Relaxed structures from a DFT study of these cases:
- a 2-atom Au cluster on Mo(110)
- a single Au adatom on Mo(110)
- a 3-atom Au cluster on Mo(110)
- a 4-atom Au cluster on Mo(110)
- a 5-atom Au cluster on Mo(110)
- a 6-atom Au cluster on Mo(110)

They can include metastable forms and reference structures, such as a clean host or a free molecule. Learned potentials proposed many of the starting structures, and made any amorphous part.

A slab (Au3Mo96), relaxed in RPBE with the first 48 atoms held:
99
Lattice="10.9981 -7.7769 0 7.3321 10.3691 0 0 0 25.4533" pbc="T T F"
Mo 7.332 -5.185 2.02
Mo 10.081 -5.185 2.02
Mo 3.667 -2.592 2.02
Mo 6.416 -2.592 2.02
Mo 9.165 -2.592 2.02
Mo 11.915 -2.592 2.02
Mo 0 0 2.02
Mo 2.749 0 2.02
Mo 5.499 0 2.02
Mo 8.248 0 2.02
Mo 10.998 0 2.02
Mo 13.748 0 2.02
Mo 1.833 2.592 2.02
Mo 4.583 2.592 2.02
Mo 7.332 2.592 2.02
Mo 10.081 2.592 2.02
Mo 12.832 2.592 2.02
Mo 15.581 2.592 2.02
Mo 3.667 5.185 2.02
Mo 6.416 5.185 2.02
Mo 9.165 5.185 2.02
Mo 11.915 5.185 2.02
Mo 5.499 7.777 2.02
Mo 8.248 7.777 2.02
Mo 9.165 -6.481 4.265
Mo 5.499 -3.889 4.265
Mo 8.248 -3.889 4.265
Mo 10.998 -3.889 4.265
Mo 1.833 -1.296 4.265
Mo 4.583 -1.296 4.265
Mo 7.332 -1.296 4.265
Mo 10.081 -1.296 4.265
Mo 12.832 -1.296 4.265
Mo 0.916 1.296 4.265
Mo 3.667 1.296 4.265
Mo 6.416 1.296 4.265
Mo 9.165 1.296 4.265
Mo 11.915 1.296 4.265
Mo 14.664 1.296 4.265
Mo 2.749 3.889 4.265
Mo 5.499 3.889 4.265
Mo 8.248 3.889 4.265
Mo 10.998 3.889 4.265
Mo 13.748 3.889 4.265
Mo 4.583 6.48 4.265
Mo 7.332 6.48 4.265
Mo 10.081 6.48 4.265
Mo 6.416 9.073 4.265
Mo 7.341 -5.171 6.497
Mo 10.088 -5.185 6.518
Mo 6.415 -2.592 6.517
Mo 9.166 -2.593 6.516
Mo 11.916 -2.592 6.52
Mo 2.746 0.001 6.517
Mo 5.493 0.001 6.518
Mo 8.24 -0.014 6.497
Mo 10.985 -0.005 6.504
Mo 13.741 0.005 6.527
Mo 16.491 0.001 6.524
Mo 1.836 2.591 6.517
Mo 4.585 2.596 6.516
Mo 7.332 2.594 6.523
Mo 10.078 2.594 6.534
Mo 12.835 2.59 6.534
Mo 15.58 2.591 6.523
Mo 3.668 5.19 6.522
Mo 6.421 5.184 6.524
Mo 9.171 5.179 6.527
Mo 11.928 5.19 6.504
Mo 8.246 7.772 6.522
Mo 10.996 7.776 6.52
Mo 7.33 10.365 6.516
Mo 9.178 -6.482 8.662
Mo 5.514 -3.885 8.653
Mo 8.247 -3.884 8.653
Mo 11.011 -3.888 8.661
Mo 1.83 -1.295 8.664
Mo 4.57 -1.297 8.661
Mo 7.334 -1.301 8.653
Mo 10.066 -1.3 8.653
Mo 12.824 -1.293 8.666
Mo 15.569 -1.284 8.666
Mo 11.887 1.238 8.688
Mo 0.919 1.287 8.664
Mo 3.663 1.305 8.664
Mo 6.403 1.297 8.662
Mo 9.14 1.257 8.681
Mo 14.672 1.313 8.728
Mo 17.396 1.306 8.667
Mo 2.752 3.887 8.664
Mo 5.517 3.879 8.667
Mo 8.241 3.872 8.728
Mo 11.026 3.947 8.688
Mo 13.773 3.928 8.68
Mo 7.343 6.469 8.666
Mo 10.089 6.477 8.666
Au 13.062 2.409 10.869
Au 9.849 2.777 10.869
Au 11.453 2.585 13.03

A slab (Au3Mo96), relaxed in PBEsol with the first 48 atoms held:
99
Lattice="10.8412 -7.6659 0 7.2275 10.2212 0 0 0 25.0901" pbc="T T F"
Mo 7.227 -5.111 1.991
Mo 9.938 -5.111 1.991
Mo 3.614 -2.555 1.991
Mo 6.324 -2.555 1.991
Mo 9.034 -2.555 1.991
Mo 11.745 -2.555 1.991
Mo 0 0 1.991
Mo 2.71 0 1.991
Mo 5.42 0 1.991
Mo 8.13 0 1.991
Mo 10.841 0 1.991
Mo 13.552 0 1.991
Mo 1.807 2.555 1.991
Mo 4.517 2.555 1.991
Mo 7.227 2.555 1.991
Mo 9.937 2.555 1.991
Mo 12.649 2.555 1.991
Mo 15.359 2.555 1.991
Mo 3.614 5.111 1.991
Mo 6.324 5.111 1.991
Mo 9.035 5.111 1.991
Mo 11.745 5.111 1.991
Mo 5.42 7.666 1.991
Mo 8.13 7.666 1.991
Mo 9.034 -6.388 4.205
Mo 5.42 -3.833 4.205
Mo 8.13 -3.833 4.205
Mo 10.841 -3.833 4.205
Mo 1.807 -1.277 4.205
Mo 4.517 -1.277 4.205
Mo 7.227 -1.278 4.205
Mo 9.938 -1.278 4.205
Mo 12.649 -1.277 4.205
Mo 0.903 1.277 4.205
Mo 3.614 1.277 4.205
Mo 6.324 1.277 4.205
Mo 9.034 1.277 4.205
Mo 11.745 1.277 4.205
Mo 14.455 1.277 4.205
Mo 2.71 3.833 4.205
Mo 5.42 3.833 4.205
Mo 8.13 3.833 4.205
Mo 10.841 3.833 4.205
Mo 13.552 3.833 4.205
Mo 4.517 6.388 4.205
Mo 7.227 6.388 4.205
Mo 9.938 6.388 4.205
Mo 6.324 8.944 4.205
Mo 7.237 -5.095 6.399
Mo 9.944 -5.111 6.421
Mo 3.612 -2.555 6.423
Mo 6.323 -2.554 6.419
Mo 9.035 -2.556 6.419
Mo 11.746 -2.555 6.423
Mo 14.457 -2.55 6.425
Mo 2.707 0.002 6.419
Mo 5.414 0.001 6.421
Mo 8.121 -0.015 6.399
Mo 10.829 -0.006 6.407
Mo 13.547 0.004 6.428
Mo 16.257 0 6.426
Mo 1.81 2.554 6.419
Mo 4.519 2.559 6.418
Mo 7.227 2.556 6.425
Mo 9.935 2.558 6.436
Mo 12.651 2.553 6.436
Mo 15.359 2.554 6.425
Mo 6.328 5.111 6.426
Mo 9.039 5.107 6.428
Mo 11.757 5.117 6.407
Mo 8.129 7.66 6.425
Mo 7.225 10.217 6.418
Mo 9.049 -6.389 8.539
Mo 5.436 -3.826 8.531
Mo 8.129 -3.828 8.531
Mo 10.856 -3.832 8.54
Mo 4.502 -1.279 8.539
Mo 7.229 -1.283 8.531
Mo 9.922 -1.285 8.531
Mo 12.641 -1.274 8.543
Mo 15.348 -1.264 8.545
Mo 0.905 1.266 8.541
Mo 3.612 1.289 8.541
Mo 6.309 1.279 8.539
Mo 17.148 1.287 8.543
Mo 2.714 3.833 8.542
Mo 5.438 3.824 8.543
Mo 7.239 6.375 8.545
Mo 9.945 6.384 8.543
Mo 9.031 8.944 8.542
Mo 9.002 1.231 8.55
Mo 11.709 1.213 8.562
Mo 14.46 1.295 8.601
Mo 8.126 3.815 8.6
Mo 10.876 3.897 8.563
Mo 13.584 3.88 8.55
Au 12.855 2.395 10.658
Au 9.73 2.715 10.659
Au 11.294 2.562 12.753

A slab (Au4Mo96), relaxed in r2SCAN+rVV10 with the first 48 atoms held:
100
Lattice="10.8887 -7.6995 0 7.2591 10.266 0 0 0 25.2" pbc="T T F"
Mo 7.259 -5.133 2
Mo 9.981 -5.133 2
Mo 3.63 -2.566 2
Mo 6.352 -2.566 2
Mo 9.074 -2.566 2
Mo 11.796 -2.566 2
Mo 0 0 2
Mo 2.722 0 2
Mo 5.444 0 2
Mo 8.166 0 2
Mo 10.889 0 2
Mo 13.611 0 2
Mo 1.815 2.566 2
Mo 4.537 2.566 2
Mo 7.259 2.566 2
Mo 9.981 2.566 2
Mo 12.704 2.566 2
Mo 15.426 2.566 2
Mo 3.63 5.133 2
Mo 6.352 5.133 2
Mo 9.074 5.133 2
Mo 11.796 5.133 2
Mo 5.444 7.7 2
Mo 8.166 7.7 2
Mo 9.074 -6.416 4.223
Mo 5.444 -3.85 4.223
Mo 8.166 -3.85 4.223
Mo 10.889 -3.85 4.223
Mo 1.815 -1.283 4.223
Mo 4.537 -1.283 4.223
Mo 7.259 -1.283 4.223
Mo 9.981 -1.283 4.223
Mo 12.704 -1.283 4.223
Mo 0.907 1.283 4.223
Mo 3.63 1.283 4.223
Mo 6.352 1.283 4.223
Mo 9.074 1.283 4.223
Mo 11.796 1.283 4.223
Mo 14.518 1.283 4.223
Mo 2.722 3.85 4.223
Mo 5.444 3.85 4.223
Mo 8.166 3.85 4.223
Mo 10.889 3.85 4.223
Mo 13.611 3.85 4.223
Mo 4.537 6.416 4.223
Mo 7.259 6.416 4.223
Mo 9.981 6.416 4.223
Mo 6.352 8.983 4.223
Mo 7.268 -5.12 6.433
Mo 9.064 -2.58 6.433
Mo 11.79 -2.574 6.445
Mo 8.161 -0.008 6.445
Mo 10.877 -0.017 6.434
Mo 12.715 2.583 6.434
Mo 15.431 2.575 6.445
Mo 11.802 5.141 6.445
Mo 9.986 -5.136 6.45
Mo 3.624 -2.564 6.454
Mo 6.347 -2.563 6.45
Mo 14.513 -2.56 6.465
Mo 0.005 -0.004 6.454
Mo 2.722 0 6.451
Mo 5.44 0.004 6.454
Mo 13.618 -0.005 6.468
Mo 16.326 0.003 6.465
Mo 1.821 2.564 6.454
Mo 4.541 2.573 6.452
Mo 7.267 2.564 6.465
Mo 9.974 2.572 6.468
Mo 6.352 5.133 6.464
Mo 9.079 5.127 6.465
Mo 8.162 7.693 6.452
Mo 11.795 1.283 8.477
Mo 9.089 -6.415 8.58
Mo 8.167 -3.85 8.568
Mo 10.893 -3.864 8.58
Mo 5.441 -3.835 8.58
Mo 13.607 -3.848 8.591
Mo 4.527 -1.276 8.584
Mo 7.244 -1.285 8.58
Mo 9.94 -1.341 8.586
Mo 12.65 -1.336 8.647
Mo 9.041 1.216 8.647
Mo 0.917 1.277 8.584
Mo 3.634 1.289 8.588
Mo 6.355 1.28 8.591
Mo 17.238 1.287 8.591
Mo 14.55 1.351 8.647
Mo 5.448 3.855 8.593
Mo 8.165 3.851 8.643
Mo 10.942 3.903 8.648
Mo 13.652 3.908 8.586
Mo 4.539 6.415 8.643
Mo 7.255 6.411 8.593
Mo 9.986 6.415 8.591
Mo 9.069 8.976 8.588
Au 10.931 0.06 10.715
Au 12.66 2.504 10.716
Au 13.908 -0.21 10.759
Au 9.684 2.776 10.759

A slab (Au4Mo96), relaxed in r2SCAN+rVV10 with the first 48 atoms held:
100
Lattice="10.8887 -7.6995 0 7.2591 10.266 0 0 0 25.2" pbc="T T F"
Mo 7.259 -5.133 2
Mo 9.981 -5.133 2
Mo 3.63 -2.566 2
Mo 6.352 -2.566 2
Mo 9.074 -2.566 2
Mo 11.796 -2.566 2
Mo 0 0 2
Mo 2.722 0 2
Mo 5.444 0 2
Mo 8.166 0 2
Mo 10.889 0 2
Mo 13.611 0 2
Mo 1.815 2.566 2
Mo 4.537 2.566 2
Mo 7.259 2.566 2
Mo 9.981 2.566 2
Mo 12.704 2.566 2
Mo 15.426 2.566 2
Mo 3.63 5.133 2
Mo 6.352 5.133 2
Mo 9.074 5.133 2
Mo 11.796 5.133 2
Mo 5.444 7.7 2
Mo 8.166 7.7 2
Mo 9.074 -6.416 4.223
Mo 5.444 -3.85 4.223
Mo 8.166 -3.85 4.223
Mo 10.889 -3.85 4.223
Mo 1.815 -1.283 4.223
Mo 4.537 -1.283 4.223
Mo 7.259 -1.283 4.223
Mo 9.981 -1.283 4.223
Mo 12.704 -1.283 4.223
Mo 0.907 1.283 4.223
Mo 3.63 1.283 4.223
Mo 6.352 1.283 4.223
Mo 9.074 1.283 4.223
Mo 11.796 1.283 4.223
Mo 14.518 1.283 4.223
Mo 2.722 3.85 4.223
Mo 5.444 3.85 4.223
Mo 8.166 3.85 4.223
Mo 10.889 3.85 4.223
Mo 13.611 3.85 4.223
Mo 4.537 6.416 4.223
Mo 7.259 6.416 4.223
Mo 9.981 6.416 4.223
Mo 6.352 8.983 4.223
Mo 8.164 -0.02 6.422
Mo 1.817 2.565 6.449
Mo 7.267 2.582 6.446
Mo 6.363 5.136 6.45
Mo 9.082 5.139 6.447
Mo 11.813 5.14 6.429
Mo 10.883 7.686 6.435
Mo 10.886 -7.699 6.453
Mo 7.268 -5.132 6.45
Mo 9.986 -5.133 6.451
Mo 6.353 -2.568 6.455
Mo 9.068 -2.564 6.461
Mo 11.796 -2.564 6.454
Mo 2.717 -0.008 6.452
Mo 5.439 -0.009 6.451
Mo 10.889 -0.001 6.457
Mo 13.6 0.003 6.46
Mo 16.329 0.001 6.459
Mo 4.53 2.572 6.478
Mo 9.986 2.567 6.467
Mo 12.708 2.562 6.452
Mo 15.421 2.566 6.451
Mo 3.633 5.134 6.456
Mo 8.164 7.697 6.452
Mo 6.435 1.241 8.535
Mo 10.912 -3.863 8.589
Mo 5.457 -3.849 8.576
Mo 8.164 -3.847 8.591
Mo 13.577 -3.829 8.631
Mo 4.516 -1.342 8.6
Mo 7.238 -1.299 8.632
Mo 9.963 -1.28 8.593
Mo 12.7 -1.281 8.592
Mo 3.573 1.241 8.628
Mo 9.062 1.207 8.589
Mo 0.908 1.286 8.59
Mo 11.803 1.298 8.649
Mo 14.494 1.293 8.593
Mo 17.235 1.29 8.587
Mo 13.629 3.848 8.587
Mo 16.334 3.847 8.587
Mo 5.477 3.9 8.64
Mo 8.182 3.906 8.638
Mo 10.959 3.882 8.579
Mo 4.543 6.413 8.585
Mo 7.273 6.413 8.589
Mo 9.983 6.421 8.567
Mo 9.057 8.967 8.579
Au 5.278 0.2 10.71
Au 9.783 2.682 10.687
Au 6.941 2.694 10.807
Au 4.1 2.874 10.762

A slab (Au4Mo96), relaxed in r2SCAN+rVV10 with the first 48 atoms held:
100
Lattice="10.8887 -7.6995 0 7.2591 10.266 0 0 0 25.2" pbc="T T F"
Mo 7.259 -5.133 2
Mo 9.981 -5.133 2
Mo 3.63 -2.566 2
Mo 6.352 -2.566 2
Mo 9.074 -2.566 2
Mo 11.796 -2.566 2
Mo 0 0 2
Mo 2.722 0 2
Mo 5.444 0 2
Mo 8.166 0 2
Mo 10.889 0 2
Mo 13.611 0 2
Mo 1.815 2.566 2
Mo 4.537 2.566 2
Mo 7.259 2.566 2
Mo 9.981 2.566 2
Mo 12.704 2.566 2
Mo 15.426 2.566 2
Mo 3.63 5.133 2
Mo 6.352 5.133 2
Mo 9.074 5.133 2
Mo 11.796 5.133 2
Mo 5.444 7.7 2
Mo 8.166 7.7 2
Mo 9.074 -6.416 4.223
Mo 5.444 -3.85 4.223
Mo 8.166 -3.85 4.223
Mo 10.889 -3.85 4.223
Mo 1.815 -1.283 4.223
Mo 4.537 -1.283 4.223
Mo 7.259 -1.283 4.223
Mo 9.981 -1.283 4.223
Mo 12.704 -1.283 4.223
Mo 0.907 1.283 4.223
Mo 3.63 1.283 4.223
Mo 6.352 1.283 4.223
Mo 9.074 1.283 4.223
Mo 11.796 1.283 4.223
Mo 14.518 1.283 4.223
Mo 2.722 3.85 4.223
Mo 5.444 3.85 4.223
Mo 8.166 3.85 4.223
Mo 10.889 3.85 4.223
Mo 13.611 3.85 4.223
Mo 4.537 6.416 4.223
Mo 7.259 6.416 4.223
Mo 9.981 6.416 4.223
Mo 6.352 8.983 4.223
Mo 9.973 -5.146 6.439
Mo 11.806 -2.554 6.44
Mo 14.519 -2.552 6.445
Mo 13.623 0.015 6.425
Mo 15.416 2.55 6.424
Mo 18.134 2.561 6.445
Mo 5.445 7.699 6.448
Mo 3.633 -2.562 6.452
Mo 6.362 -2.569 6.46
Mo 9.07 -2.564 6.453
Mo 2.717 0.005 6.462
Mo 5.444 0 6.46
Mo 8.172 -0.009 6.46
Mo 10.891 0 6.463
Mo 1.823 2.561 6.468
Mo 4.531 2.57 6.462
Mo 7.255 2.562 6.452
Mo 9.977 2.565 6.451
Mo 12.699 2.57 6.451
Mo 6.354 5.13 6.457
Mo 9.077 5.131 6.45
Mo 11.796 5.137 6.451
Mo 14.519 5.131 6.464
Mo 8.17 7.699 6.457
Mo 10.87 -3.836 8.511
Mo 11.756 -6.462 8.623
Mo 5.454 -3.855 8.589
Mo 8.155 -3.873 8.648
Mo 13.641 -3.797 8.623
Mo 1.814 -1.284 8.587
Mo 4.525 -1.272 8.586
Mo 7.293 -1.307 8.593
Mo 9.999 -1.265 8.647
Mo 15.421 -1.269 8.582
Mo 12.74 -1.242 8.604
Mo 6.337 1.291 8.586
Mo 9.082 1.276 8.589
Mo 11.79 1.289 8.587
Mo 14.524 1.28 8.561
Mo 17.226 1.283 8.582
Mo 8.17 3.846 8.587
Mo 16.306 3.802 8.604
Mo 5.445 3.851 8.587
Mo 10.875 3.859 8.585
Mo 13.604 3.854 8.587
Mo 7.274 6.406 8.582
Mo 9.986 6.414 8.587
Mo 3.633 1.281 8.654
Au 9.847 -5.012 10.723
Au 11.632 -2.478 10.723
Au 2.153 2.327 10.753
Au 11.532 -4.303 12.713

A slab (Au4Mo96), relaxed in RPBE with the first 48 atoms held:
100
Lattice="10.9981 -7.7769 0 7.3321 10.3691 0 0 0 25.4533" pbc="T T F"
Mo 7.332 -5.185 2.02
Mo 10.081 -5.185 2.02
Mo 3.667 -2.592 2.02
Mo 6.416 -2.592 2.02
Mo 9.165 -2.592 2.02
Mo 11.915 -2.592 2.02
Mo 0 0 2.02
Mo 2.749 0 2.02
Mo 5.499 0 2.02
Mo 8.248 0 2.02
Mo 10.998 0 2.02
Mo 13.748 0 2.02
Mo 1.833 2.592 2.02
Mo 4.583 2.592 2.02
Mo 7.332 2.592 2.02
Mo 10.081 2.592 2.02
Mo 12.832 2.592 2.02
Mo 15.581 2.592 2.02
Mo 3.667 5.185 2.02
Mo 6.416 5.185 2.02
Mo 9.165 5.185 2.02
Mo 11.915 5.185 2.02
Mo 5.499 7.777 2.02
Mo 8.248 7.777 2.02
Mo 9.165 -6.481 4.265
Mo 5.499 -3.889 4.265
Mo 8.248 -3.889 4.265
Mo 10.998 -3.889 4.265
Mo 1.833 -1.296 4.265
Mo 4.583 -1.296 4.265
Mo 7.332 -1.296 4.265
Mo 10.081 -1.296 4.265
Mo 12.832 -1.296 4.265
Mo 0.916 1.296 4.265
Mo 3.667 1.296 4.265
Mo 6.416 1.296 4.265
Mo 9.165 1.296 4.265
Mo 11.915 1.296 4.265
Mo 14.664 1.296 4.265
Mo 2.749 3.889 4.265
Mo 5.499 3.889 4.265
Mo 8.248 3.889 4.265
Mo 10.998 3.889 4.265
Mo 13.748 3.889 4.265
Mo 4.583 6.48 4.265
Mo 7.332 6.48 4.265
Mo 10.081 6.48 4.265
Mo 6.416 9.073 4.265
Mo 10.996 -7.777 6.518
Mo 7.341 -5.183 6.515
Mo 10.086 -5.184 6.515
Mo 6.416 -2.593 6.52
Mo 9.159 -2.588 6.526
Mo 11.915 -2.59 6.518
Mo 2.746 -0.008 6.519
Mo 5.492 -0.007 6.518
Mo 8.242 -0.015 6.49
Mo 10.995 0 6.523
Mo 13.736 0.003 6.523
Mo 16.494 -0.001 6.524
Mo 1.836 2.589 6.513
Mo 4.577 2.597 6.545
Mo 7.337 2.607 6.516
Mo 10.085 2.594 6.53
Mo 12.836 2.588 6.516
Mo 15.577 2.591 6.515
Mo 3.672 5.185 6.519
Mo 6.429 5.183 6.519
Mo 9.174 5.189 6.512
Mo 11.932 5.192 6.492
Mo 8.246 7.773 6.518
Mo 10.992 7.764 6.498
Mo 6.491 1.251 8.639
Mo 10.083 6.485 8.643
Mo 5.51 -3.886 8.652
Mo 8.246 -3.887 8.668
Mo 11.019 -3.902 8.666
Mo 13.709 -3.864 8.704
Mo 4.567 -1.347 8.676
Mo 7.316 -1.311 8.704
Mo 10.065 -1.293 8.668
Mo 12.829 -1.295 8.668
Mo 9.157 1.234 8.675
Mo 0.916 1.297 8.665
Mo 3.619 1.264 8.713
Mo 11.927 1.308 8.722
Mo 14.643 1.308 8.669
Mo 17.409 1.301 8.663
Mo 5.524 3.927 8.727
Mo 8.261 3.933 8.721
Mo 11.061 3.915 8.655
Mo 13.765 3.888 8.664
Mo 16.497 3.887 8.664
Mo 4.591 6.478 8.66
Mo 7.347 6.475 8.665
Mo 9.151 9.058 8.656
Au 9.932 2.704 10.842
Au 5.296 0.179 10.865
Au 4.059 2.954 10.915
Au 6.995 2.764 10.952

A slab (Au4Mo96), relaxed in PBEsol with the first 48 atoms held:
100
Lattice="10.8412 -7.6659 0 7.2275 10.2212 0 0 0 25.0901" pbc="T T F"
Mo 7.227 -5.111 1.991
Mo 9.938 -5.111 1.991
Mo 3.614 -2.555 1.991
Mo 6.324 -2.555 1.991
Mo 9.034 -2.555 1.991
Mo 11.745 -2.555 1.991
Mo 0 0 1.991
Mo 2.71 0 1.991
Mo 5.42 0 1.991
Mo 8.13 0 1.991
Mo 10.841 0 1.991
Mo 13.552 0 1.991
Mo 1.807 2.555 1.991
Mo 4.517 2.555 1.991
Mo 7.227 2.555 1.991
Mo 9.937 2.555 1.991
Mo 12.649 2.555 1.991
Mo 15.359 2.555 1.991
Mo 3.614 5.111 1.991
Mo 6.324 5.111 1.991
Mo 9.035 5.111 1.991
Mo 11.745 5.111 1.991
Mo 5.42 7.666 1.991
Mo 8.13 7.666 1.991
Mo 9.034 -6.388 4.205
Mo 5.42 -3.833 4.205
Mo 8.13 -3.833 4.205
Mo 10.841 -3.833 4.205
Mo 1.807 -1.277 4.205
Mo 4.517 -1.277 4.205
Mo 7.227 -1.278 4.205
Mo 9.938 -1.278 4.205
Mo 12.649 -1.277 4.205
Mo 0.903 1.277 4.205
Mo 3.614 1.277 4.205
Mo 6.324 1.277 4.205
Mo 9.034 1.277 4.205
Mo 11.745 1.277 4.205
Mo 14.455 1.277 4.205
Mo 2.71 3.833 4.205
Mo 5.42 3.833 4.205
Mo 8.13 3.833 4.205
Mo 10.841 3.833 4.205
Mo 13.552 3.833 4.205
Mo 4.517 6.388 4.205
Mo 7.227 6.388 4.205
Mo 9.938 6.388 4.205
Mo 6.324 8.944 4.205
Mo 10.839 -7.665 6.421
Mo 7.236 -5.109 6.418
Mo 9.943 -5.11 6.419
Mo 6.325 -2.557 6.424
Mo 9.03 -2.552 6.429
Mo 11.746 -2.553 6.423
Mo 2.705 -0.009 6.42
Mo 5.412 -0.01 6.418
Mo 8.126 -0.018 6.39
Mo 10.84 -0.001 6.426
Mo 13.54 0.003 6.428
Mo 16.258 -0.001 6.427
Mo 1.81 2.553 6.418
Mo 4.511 2.561 6.445
Mo 7.235 2.572 6.411
Mo 9.942 2.555 6.436
Mo 12.652 2.55 6.42
Mo 15.355 2.554 6.418
Mo 3.618 5.112 6.424
Mo 6.336 5.113 6.418
Mo 9.043 5.116 6.416
Mo 11.761 5.118 6.396
Mo 8.128 7.663 6.421
Mo 10.836 7.653 6.403
Mo 9.036 -6.39 8.54
Mo 11.742 -6.388 8.546
Mo 5.432 -3.835 8.532
Mo 8.13 -3.83 8.545
Mo 10.862 -3.846 8.544
Mo 9.919 -1.279 8.547
Mo 12.645 -1.274 8.546
Mo 6.402 1.238 8.489
Mo 9.026 1.203 8.548
Mo 14.433 1.287 8.545
Mo 17.159 1.283 8.54
Mo 13.573 3.831 8.543
Mo 10.914 3.867 8.536
Mo 4.524 6.388 8.542
Mo 7.24 6.389 8.545
Mo 9.939 6.393 8.525
Mo 9.021 8.929 8.536
Mo 13.52 -3.812 8.587
Mo 4.498 -1.338 8.557
Mo 7.203 -1.294 8.588
Mo 3.559 1.235 8.583
Mo 11.746 1.294 8.604
Mo 5.453 3.882 8.596
Mo 8.148 3.886 8.592
Au 9.718 2.694 10.63
Au 5.241 0.218 10.653
Au 4.083 2.861 10.707
Au 6.902 2.673 10.75

A slab (Au4Mo96), relaxed in RPBE with the first 48 atoms held:
100
Lattice="10.9981 -7.7769 0 7.3321 10.3691 0 0 0 25.4533" pbc="T T F"
Mo 7.332 -5.185 2.02
Mo 10.081 -5.185 2.02
Mo 3.667 -2.592 2.02
Mo 6.416 -2.592 2.02
Mo 9.165 -2.592 2.02
Mo 11.915 -2.592 2.02
Mo 0 0 2.02
Mo 2.749 0 2.02
Mo 5.499 0 2.02
Mo 8.248 0 2.02
Mo 10.998 0 2.02
Mo 13.748 0 2.02
Mo 1.833 2.592 2.02
Mo 4.583 2.592 2.02
Mo 7.332 2.592 2.02
Mo 10.081 2.592 2.02
Mo 12.832 2.592 2.02
Mo 15.581 2.592 2.02
Mo 3.667 5.185 2.02
Mo 6.416 5.185 2.02
Mo 9.165 5.185 2.02
Mo 11.915 5.185 2.02
Mo 5.499 7.777 2.02
Mo 8.248 7.777 2.02
Mo 9.165 -6.481 4.265
Mo 5.499 -3.889 4.265
Mo 8.248 -3.889 4.265
Mo 10.998 -3.889 4.265
Mo 1.833 -1.296 4.265
Mo 4.583 -1.296 4.265
Mo 7.332 -1.296 4.265
Mo 10.081 -1.296 4.265
Mo 12.832 -1.296 4.265
Mo 0.916 1.296 4.265
Mo 3.667 1.296 4.265
Mo 6.416 1.296 4.265
Mo 9.165 1.296 4.265
Mo 11.915 1.296 4.265
Mo 14.664 1.296 4.265
Mo 2.749 3.889 4.265
Mo 5.499 3.889 4.265
Mo 8.248 3.889 4.265
Mo 10.998 3.889 4.265
Mo 13.748 3.889 4.265
Mo 4.583 6.48 4.265
Mo 7.332 6.48 4.265
Mo 10.081 6.48 4.265
Mo 6.416 9.073 4.265
Mo 7.333 -5.187 6.529
Mo 10.075 -5.197 6.51
Mo 3.67 -2.588 6.517
Mo 6.426 -2.594 6.522
Mo 9.164 -2.592 6.521
Mo 11.924 -2.582 6.51
Mo 14.665 -2.577 6.508
Mo 2.744 0.004 6.527
Mo 5.497 0.002 6.524
Mo 8.253 -0.009 6.522
Mo 11 -0.001 6.529
Mo 13.759 0.014 6.491
Mo 1.841 2.586 6.53
Mo 4.577 2.596 6.527
Mo 7.329 2.587 6.517
Mo 10.078 2.591 6.517
Mo 12.827 2.595 6.517
Mo 15.571 2.577 6.491
Mo 18.316 2.587 6.508
Mo 6.417 5.182 6.522
Mo 9.168 5.183 6.516
Mo 11.915 5.189 6.517
Mo 5.5 7.776 6.514
Mo 8.252 7.776 6.522
Mo 10.995 -3.886 8.617
Mo 14.669 1.293 8.638
Mo 5.508 -3.893 8.667
Mo 8.228 -3.905 8.722
Mo 4.569 -1.285 8.662
Mo 7.364 -1.318 8.669
Mo 10.091 -1.27 8.721
Mo 12.865 -1.268 8.686
Mo 15.572 -1.283 8.657
Mo 0.891 1.26 8.699
Mo 3.671 1.293 8.736
Mo 6.4 1.305 8.662
Mo 9.173 1.289 8.667
Mo 11.91 1.302 8.665
Mo 17.399 1.3 8.657
Mo 16.482 3.847 8.687
Mo 2.775 3.924 8.7
Mo 5.503 3.89 8.664
Mo 8.253 3.886 8.665
Mo 10.986 3.897 8.662
Mo 13.741 3.891 8.664
Mo 7.346 6.471 8.66
Mo 10.085 6.478 8.665
Mo 9.165 9.068 8.664
Au 9.841 -4.998 10.873
Au 11.657 -2.427 10.873
Au 2.193 2.337 10.9
Au 11.625 -4.332 12.901
